Relaxed crystal structures

Y3SbTe3 (Pm-3m), relaxed in r2SCAN+rVV10:
{"group": "Pm-3m", "cell": {"a": 6.125}, "sites": [["Y", "3c", 0, 0.5, 0.5], ["Sb", "1b", 0.5, 0.5, 0.5], ["Te", "3d", 0.5, 0, 0]]}

Y3SbTeSe2 (P4/mmm), relaxed in r2SCAN+rVV10:
{"group": "P4/mmm", "cell": {"a": 6.008, "c": 5.842}, "sites": [["Y", "1c", 0.5, 0.5, 0], ["Y", "2e", 0, 0.5, 0.5], ["Sb", "1d", 0.5, 0.5, 0.5], ["Te", "1b", 0, 0, 0.5], ["Se", "2f", 0, 0.5, 0]]}

CaAl2Te4 (R-3m), relaxed in r2SCAN+rVV10:
{"group": "R-3m", "cell": {"a": 4.282, "c": 43.442}, "sites": [["Ca", "3a", 0, 0, 0], ["Al", "6c", 0, 0, 0.2341], ["Te", "6c", 0, 0, 0.1257], ["Te", "6c", 0, 0, 0.2917]]}

MgAl2Te2Se2 (R-3m), relaxed in r2SCAN+rVV10:
{"group": "R-3m", "cell": {"a": 4.088, "c": 40.255}, "sites": [["Mg", "3a", 0, 0, 0], ["Al", "6c", 0, 0, 0.2423], ["Te", "6c", 0, 0, 0.1217], ["Se", "6c", 0, 0, 0.2994]]}

MgAl2Te2S2 (R-3m), relaxed in r2SCAN+rVV10:
{"group": "R-3m", "cell": {"a": 4.016, "c": 39.184}, "sites": [["Mg", "3a", 0, 0, 0], ["Al", "6c", 0, 0, 0.2454], ["Te", "6c", 0, 0, 0.1203], ["S", "6c", 0, 0, 0.3009]]}

MgGa2Te2S2 (R-3m), relaxed in r2SCAN+rVV10:
{"group": "R-3m", "cell": {"a": 4.013, "c": 39.027}, "sites": [["Mg", "3a", 0, 0, 0], ["Ga", "6c", 0, 0, 0.2449], ["Te", "6c", 0, 0, 0.1208], ["S", "6c", 0, 0, 0.3011]]}

MgAl2Te2S2 (R-3m), relaxed in r2SCAN:
{"group": "R-3m", "cell": {"a": 4.035, "c": 40.1}, "sites": [["Mg", "3a", 0, 0, 0], ["Al", "6c", 0, 0, 0.2473], ["Te", "6c", 0, 0, 0.1175], ["S", "6c", 0, 0, 0.3015]]}

MgAl2Te2S2 (P-3m1), relaxed in r2SCAN:
{"group": "P-3m1", "cell": {"a": 4.037, "c": 13.357}, "sites": [["Mg", "1a", 0, 0, 0], ["S", "2d", "1/3", "2/3", 0.0953], ["Al", "2d", "1/3", "2/3", 0.258], ["Te", "2d", "1/3", "2/3", 0.6477]]}
